Relaxed structures: Fd-3m Gd2Ti2O7(100) on I41/a HfGeO4(001)

1 cell of Gd2Ti2O7(100) on 2 of HfGeO4(001), with [011] along [110]; the film is strained by −4.3% and −4.3% in the plane and +3.1% along its normal. The learned potential PET-MAD placed the film on the substrate, for up to three pairs of terminations. DFT then relaxed up to 6 Å on each side of the interface, with the rest of the substrate held and the rest of the film rigid, and the same atoms of each slab alone.

The interface (16 Gd, 14 Ge, 14 Hf, 112 O and 16 Ti atoms), relaxed in r2SCAN+rVV10:
172
Lattice="4.8456 4.8456 0 -4.8456 4.8456 0 0 0 56" pbc="T T F"
O 1.048 1.24 7.467
O -1.05 3.604 7.467
O 1.048 6.085 7.467
O -1.05 8.45 7.467
Ge 0 4.843 8.186
Ge 0 9.689 8.186
Hf 2.422 2.421 8.443
Hf 2.422 7.267 8.443
O -3.602 3.966 9.136
O 1.244 3.966 9.136
O -1.242 5.724 9.136
O 3.603 5.724 9.136
O 1.32 1.579 10.158
O -1.321 3.266 10.159
O 1.32 6.425 10.158
O -1.321 8.111 10.159
Ge 0 2.422 10.975
Hf -2.423 4.844 10.97
Hf 2.423 4.844 10.97
Ge 0 7.268 10.975
O -0.841 1.115 11.826
O 0.842 3.731 11.825
O -0.841 5.961 11.826
O 0.842 8.576 11.825
O -1.584 3.724 12.74
O 3.261 3.724 12.74
O -3.261 5.968 12.74
O 1.584 5.968 12.74
Hf 0 0 13.603
Ge -2.423 2.423 13.603
Ge 2.423 2.423 13.603
Hf 0 4.846 13.603
O -1.122 1.584 14.466
O 1.122 3.261 14.466
O -1.122 6.43 14.466
O 1.122 8.107 14.466
O -1.122 4.007 15.353
O 3.724 4.007 15.353
O -3.724 5.684 15.353
O 1.122 5.684 15.353
Hf 0 2.423 16.216
Ge -2.423 4.846 16.216
Ge 2.423 4.846 16.216
Hf 0 7.268 16.216
O -3.261 3.545 17.079
O 1.584 3.545 17.079
O -1.584 6.147 17.079
O 3.261 6.147 17.079
O 0.839 1.301 17.966
O -0.839 3.545 17.966
O 0.839 6.147 17.966
O -0.839 8.39 17.966
Ge 0 0 18.829
Hf -2.423 2.423 18.829
Hf 2.423 2.423 18.829
Ge 0 4.846 18.829
O -3.547 4.001 19.679
O 1.299 4.013 19.695
O -1.297 5.684 19.689
O 3.545 5.674 19.698
O 1.284 1.573 20.566
O -1.295 3.262 20.567
O 1.299 6.43 20.618
O -1.318 8.095 20.617
Ge -0.016 2.4 21.438
Hf -2.433 4.838 21.417
Hf 2.418 4.841 21.488
Ge -0.009 7.264 21.469
O -0.85 1.119 22.318
O 0.829 3.689 22.311
O -0.863 5.958 22.31
O 0.832 8.596 22.269
O -1.607 3.629 23.176
O -3.266 6.018 23.168
O 3.312 3.723 23.293
O 1.523 5.913 23.262
Hf -0.124 4.789 24.01
Ge 2.381 2.471 24.105
Hf -4.712 4.84 24.065
Ge 2.375 7.206 24.124
O 1.075 8.058 24.898
O -1.268 1.392 25.001
O 1.162 3.405 24.962
O -1.272 6.412 25.046
O -1.102 4.114 25.718
O -3.686 5.637 25.762
Ti -2.071 5.36 26.648
Gd -0.11 2.397 26.752
O -1.06 6.425 27.824
O 1.137 3.791 28.022
O -1.749 3.845 28.106
O -3.561 5.841 28.233
O 3.489 6.09 28.594
Gd 2.462 2.693 29.274
Gd -0.063 5.013 29.284
Ti 0.088 0.337 29.416
Ti -2.345 2.675 29.378
O 0.76 8.271 29.501
O -1.374 3.444 30.733
O 3.629 4.309 30.716
O -1.242 6.264 30.721
O 1.637 6.264 30.672
O 0.795 1.286 30.812
O 1.143 3.813 31.195
Gd 0.042 7.528 31.861
Ti 2.39 5.044 31.97
Ti -0.022 2.625 32.062
Gd -2.33 5.176 32.181
O -1.233 1.436 32.866
O 1.195 1.874 33.322
O -3.655 3.857 33.327
O -0.788 3.852 33.331
O 3.172 3.864 33.329
O 1.184 5.841 33.321
O -1.234 6.279 33.787
Gd -0.02 0.224 34.632
Gd -2.442 2.646 34.632
Ti 2.402 2.646 34.631
Ti -0.019 5.069 34.629
O 1.191 3.858 35.477
O -1.232 1.434 35.938
O -1.228 4.3 35.94
O -3.215 6.276 35.932
O 0.753 6.285 35.933
O -1.237 8.26 35.941
O -3.656 3.858 36.399
Gd -0.021 2.647 37.242
Ti -2.443 5.07 37.241
Gd 2.404 5.067 37.244
Ti -0.019 7.489 37.242
O -1.233 6.282 38.089
O 1.19 3.857 38.549
O -3.661 5.841 38.544
O 1.195 6.72 38.545
O -1.673 3.863 38.551
O -0.788 8.697 38.553
O -1.234 1.434 39.01
Ti -0.019 0.223 39.852
Ti -2.444 2.647 39.854
Gd 2.404 2.646 39.855
Gd -0.02 5.069 39.855
O -3.655 3.858 40.7
O 0.753 1.439 41.156
O -1.238 3.414 41.164
O 3.618 4.3 41.163
O -1.232 6.28 41.161
O 1.631 6.276 41.155
O 1.19 3.858 41.622
Ti 2.42 5.086 42.348
Gd 0.002 7.514 42.424
Ti -0.032 2.637 42.534
Gd -2.44 5.077 42.511
O -1.248 1.42 43.234
O -3.675 3.841 43.711
O 3.198 3.872 43.707
O 1.205 5.871 43.704
O 1.158 1.844 43.856
O -0.824 3.828 43.855
O -1.298 6.217 44.27
Ti 2.493 2.818 44.982
Ti 0.151 5.165 44.978
Gd -0.038 0.227 45.097
Gd -2.443 2.638 45.101
O 1.1 3.77 45.897
O 0.659 6.346 46.24
O -1.171 8.17 46.244
O -1.291 1.379 46.364
O -3.396 4.125 46.493
Gd 2.377 5.054 47.669
Ti 0.379 7.902 47.67
O 1.342 6.744 48.631
O -0.775 8.872 48.632

The strained slab of Fd-3m Gd2Ti2O7(100) alone (16 Gd, 56 O and 16 Ti atoms), relaxed in r2SCAN+rVV10:
88
Lattice="4.8456 4.8456 0 -4.8456 4.8456 0 0 0 35.84" pbc="T T F"
O -1.135 4.262 6.442
O -3.239 6.365 6.442
Gd -0.11 2.544 7.395
Ti -2.104 5.396 7.413
O -1.044 6.457 8.572
O 1.1 3.754 8.7
O -1.767 3.848 8.881
O -3.653 5.733 8.88
O 3.43 6.085 9.235
Gd 2.351 2.582 9.999
Gd -0.07 5.008 9.998
Ti -0.002 0.286 10.091
Ti -2.367 2.653 10.092
O 0.75 8.25 10.263
O 3.557 4.252 11.38
O -1.288 6.212 11.424
O 1.597 6.213 11.38
O 0.742 1.25 11.466
O -1.401 3.394 11.467
O 1.103 3.757 11.895
Gd -0.003 7.498 12.54
Ti 2.341 4.997 12.671
Ti -0.069 2.578 12.761
Gd -2.374 5.118 12.88
O -1.277 1.379 13.562
O 1.151 1.817 14.018
O -3.699 3.8 14.023
O -0.831 3.795 14.027
O 3.129 3.806 14.025
O 1.141 5.784 14.017
O -1.278 6.222 14.483
Gd -0.063 0.166 15.329
Gd -2.485 2.589 15.328
Ti 2.358 2.589 15.327
Ti -0.063 5.012 15.325
O 1.147 3.801 16.173
O -1.275 1.377 16.634
O -1.271 4.243 16.637
O -3.258 6.219 16.628
O 0.709 6.227 16.63
O -1.281 8.203 16.637
O -3.699 3.801 17.095
Gd -0.065 2.59 17.939
Ti -2.486 5.013 17.937
Gd 2.361 5.01 17.941
Ti -0.062 7.432 17.938
O -1.277 6.225 18.785
O -1.717 3.806 19.248
O 1.147 3.8 19.246
O -3.705 5.784 19.24
O 1.151 6.662 19.241
O -0.831 8.64 19.25
O -1.278 1.377 19.706
Ti -0.063 0.166 20.548
Ti -2.487 2.589 20.55
Gd 2.36 2.589 20.551
Gd -0.063 5.012 20.551
O -3.698 3.801 21.396
O 0.709 1.382 21.852
O -1.281 3.357 21.86
O 3.575 4.243 21.859
O -1.275 6.223 21.857
O 1.588 6.219 21.851
O 1.146 3.801 22.318
Ti 2.376 5.029 23.044
Gd -0.041 7.456 23.121
Ti -0.076 2.58 23.23
Gd -2.483 5.02 23.208
O -1.292 1.363 23.93
O -3.719 3.784 24.408
O 3.154 3.815 24.403
O 1.162 5.814 24.4
O 1.115 1.787 24.552
O -0.868 3.771 24.551
O -1.342 6.16 24.966
Ti 2.449 2.761 25.678
Ti 0.108 5.108 25.675
Gd -0.082 0.17 25.793
Gd -2.486 2.581 25.797
O 1.057 3.713 26.594
O 0.616 6.288 26.936
O -1.215 8.113 26.94
O 3.511 6.168 27.06
O -3.439 4.068 27.189
Gd 2.333 4.997 28.365
Ti 0.335 7.845 28.366
O 1.299 6.687 29.327
O -0.819 8.815 29.328

The interface (16 Gd, 14 Ge, 14 Hf, 112 O and 16 Ti atoms), relaxed in r2SCAN+rVV10:
172
Lattice="4.8456 4.8456 0 -4.8456 4.8456 0 0 0 56" pbc="T T F"
O 1.048 1.24 7.485
O -1.05 3.604 7.485
O 1.048 6.085 7.485
O -1.05 8.45 7.485
Ge 0 4.843 8.204
Ge 0 9.689 8.204
Hf 2.422 2.421 8.461
Hf 2.422 7.267 8.461
O -3.602 3.966 9.154
O 1.244 3.966 9.154
O -1.242 5.724 9.154
O 3.603 5.724 9.154
O 1.32 1.579 10.176
O -1.321 3.266 10.177
O 1.32 6.425 10.176
O -1.321 8.111 10.177
Ge 0 2.422 10.993
Hf -2.423 4.844 10.988
Hf 2.423 4.844 10.988
Ge 0 7.268 10.993
O -0.841 1.115 11.844
O 0.842 3.731 11.843
O -0.841 5.961 11.844
O 0.842 8.576 11.843
O -1.584 3.724 12.758
O 3.261 3.724 12.758
O -3.261 5.968 12.758
O 1.584 5.968 12.758
Hf 0 0 13.621
Ge -2.423 2.423 13.621
Ge 2.423 2.423 13.621
Hf 0 4.846 13.621
O -1.122 1.584 14.484
O 1.122 3.261 14.484
O -1.122 6.43 14.484
O 1.122 8.107 14.484
O -1.122 4.007 15.371
O 3.724 4.007 15.371
O -3.724 5.684 15.371
O 1.122 5.684 15.371
Hf 0 2.423 16.234
Ge -2.423 4.846 16.234
Ge 2.423 4.846 16.234
Hf 0 7.268 16.234
O -3.261 3.545 17.097
O 1.584 3.545 17.097
O -1.584 6.147 17.097
O 3.261 6.147 17.097
O 0.839 1.301 17.984
O -0.839 3.545 17.984
O 0.839 6.147 17.984
O -0.839 8.39 17.984
Ge 0 0 18.847
Hf -2.423 2.423 18.847
Hf 2.423 2.423 18.847
Ge 0 4.846 18.847
O -3.561 3.996 19.718
O 1.311 4.018 19.699
O -1.307 5.682 19.694
O 3.54 5.671 19.706
O 1.282 1.572 20.567
O -1.291 3.255 20.619
O 1.315 6.433 20.614
O -1.31 8.103 20.669
Ge 0.014 2.406 21.474
Hf 2.419 4.846 21.474
Hf -2.421 4.868 21.462
Ge 0.016 7.27 21.488
O -0.835 1.09 22.32
O 0.875 3.717 22.287
O -0.806 5.92 22.26
O 0.86 8.558 22.354
O -1.544 3.678 23.245
O 1.561 5.987 23.236
O -3.261 6.061 23.153
O 3.317 3.615 23.578
Hf 0.01 4.841 23.97
Hf -4.776 4.896 24.06
Ge 2.416 7.253 24.118
Ge -2.484 7.134 24.399
O -1.231 1.49 24.978
O -1.128 6.112 24.982
O 1.076 3.446 25.053
O 1.295 8.189 25.072
O -3.695 5.725 25.615
Gd -0.102 2.253 26.946
Ti -3.071 4.359 26.931
O -1.385 4.146 27.579
O 0.923 7.931 27.793
O 3.272 5.867 27.976
O -3.732 5.588 28.149
O -1.566 7.275 28.293
O 0.734 3.364 28.744
Gd 4.258 4.27 29.16
Ti 1.998 2.04 29.403
Gd 1.829 6.574 29.406
Ti -0.713 4.314 29.486
O -1.863 5.527 30.386
O -1.452 3.072 30.513
O 0.543 5.133 30.628
O 0.614 7.966 30.629
O 0.558 1.171 30.73
O 2.632 3.212 30.743
O 2.927 5.627 31.258
Ti -0.569 1.871 31.991
Gd -3.098 4.355 31.999
Ti 1.788 4.369 32.048
Gd -0.637 6.822 32.001
O 0.56 3.161 32.854
O 0.122 0.733 33.31
O -1.855 2.715 33.319
O 2.978 3.601 33.317
O -1.861 5.583 33.315
O 1.001 5.589 33.309
O 0.563 8.008 33.775
Gd 1.773 1.947 34.62
Gd -0.649 4.37 34.62
Ti 4.195 4.372 34.619
Ti 1.773 6.792 34.617
O 2.984 5.583 35.465
O -2.304 3.155 35.928
O 0.562 3.159 35.926
O -4.28 5.142 35.92
O 0.557 6.02 35.922
O -1.418 8.011 35.929
O -1.862 5.583 36.387
Gd -0.651 1.949 37.231
Ti -3.074 4.37 37.229
Gd 1.774 4.369 37.233
Ti -0.647 6.792 37.23
O 0.56 8.006 38.077
O -1.867 3.601 38.539
O -3.845 5.589 38.532
O 0.122 5.578 38.533
O 2.985 5.583 38.538
O -1.855 7.561 38.541
O 0.562 3.162 38.998
Ti 1.773 1.947 39.84
Ti -0.65 4.372 39.842
Gd 4.196 4.37 39.843
Gd 1.773 6.793 39.843
O -1.862 5.583 40.688
O 0.557 1.175 41.144
O 0.566 5.142 41.143
O 0.562 8.005 41.149
O -1.418 3.165 41.152
O 2.542 3.155 41.151
O 2.984 5.583 41.61
Ti -0.725 2.037 42.449
Gd -0.674 6.648 42.36
Ti 1.806 4.397 42.485
Gd -3.147 4.468 42.454
O 0.607 3.117 43.098
O 1.005 5.699 43.597
O -1.929 2.922 43.745
O 0.272 8.092 43.729
O -1.974 5.706 43.869
O 0.026 0.909 44.037
O 2.811 3.82 44.11
Ti 1.553 6.954 44.829
Gd 1.534 2.27 45.054
Ti -0.48 9.188 45.072
Gd -1.361 4.382 45.542
O -3.594 3.813 45.832
O 2.844 6.203 45.904
O 0.151 6.163 46.005
O 0.449 3.53 46.43
O 3.526 3.797 46.865
O -2.268 5.995 46.861
Gd 1.656 5.049 47.314
Ti -0.813 6.911 47.376
O 0.279 6.23 48.603

The strained slab of Fd-3m Gd2Ti2O7(100) alone (16 Gd, 56 O and 16 Ti atoms), relaxed in r2SCAN+rVV10:
88
Lattice="4.8456 4.8456 0 -4.8456 4.8456 0 0 0 35.84" pbc="T T F"
O -3.561 5.347 6.474
Gd 0.077 1.925 7.729
Ti -2.953 4.266 7.739
O 0.937 7.664 8.195
O -1.252 3.735 8.333
O 3.368 5.568 8.598
O -3.719 5.239 9.093
O 1.218 3.1 9.207
O -1.21 6.299 9.285
Gd -0.696 8.557 9.52
Gd 2.098 6.627 10.034
Ti -0.673 4.578 10.077
Ti -2.92 6.612 10.291
O -1.222 3.061 11.082
O 0.722 5.118 11.13
O 0.665 7.966 11.193
O 2.711 3.135 11.397
O -1.791 5.374 11.378
O 0.664 1.224 11.516
O 2.956 5.659 12.023
Ti -0.612 1.993 12.672
Ti 1.858 4.338 12.697
Gd -0.555 6.782 12.67
Gd -3.19 4.362 12.756
O 0.575 3.187 13.54
O 0.137 0.759 13.996
O -1.84 2.742 14.004
O 2.993 3.627 14.003
O -1.846 5.609 14.001
O 1.016 5.616 13.995
O 0.578 8.034 14.461
Gd 1.788 1.974 15.306
Gd -0.634 4.396 15.306
Ti 4.21 4.398 15.305
Ti 1.788 6.819 15.303
O 2.999 5.609 16.151
O -2.289 3.182 16.614
O 0.577 3.186 16.612
O -4.265 5.169 16.606
O 0.572 6.047 16.607
O -1.403 8.037 16.615
O -1.847 5.61 17.073
Gd -0.636 1.975 17.916
Ti -3.059 4.397 17.915
Gd 1.789 4.396 17.918
Ti -0.632 6.818 17.916
O 0.575 8.033 18.763
O -1.852 3.627 19.225
O -3.83 5.616 19.217
O 0.137 5.605 19.219
O 3 5.609 19.223
O -1.84 7.588 19.227
O 0.578 3.189 19.683
Ti 1.788 1.974 20.526
Ti -0.635 4.398 20.528
Gd 4.211 4.396 20.528
Gd 1.788 6.819 20.529
O -1.847 5.609 21.374
O 0.572 1.201 21.83
O -1.403 3.192 21.838
O 2.557 3.182 21.837
O 0.581 5.169 21.829
O 0.577 8.031 21.835
O 2.999 5.61 22.296
Gd -0.659 6.675 23.046
Ti -0.71 2.064 23.135
Gd -3.132 4.494 23.14
Ti 1.821 4.424 23.171
O 0.622 3.143 23.784
O 1.02 5.725 24.283
O -1.914 2.949 24.431
O 0.287 8.119 24.415
O -1.959 5.732 24.555
O 0.041 0.936 24.723
O 2.826 3.846 24.796
Ti 1.568 6.981 25.515
Gd 1.549 2.296 25.74
Ti -0.465 9.214 25.758
Gd -1.346 4.409 26.227
O -3.579 3.84 26.518
O 2.859 6.23 26.59
O 0.166 6.19 26.691
O 0.464 3.556 27.115
O -2.253 6.021 27.547
O 3.541 3.823 27.551
Gd 1.671 5.075 28
Ti -0.798 6.938 28.062
O 0.294 6.257 29.289
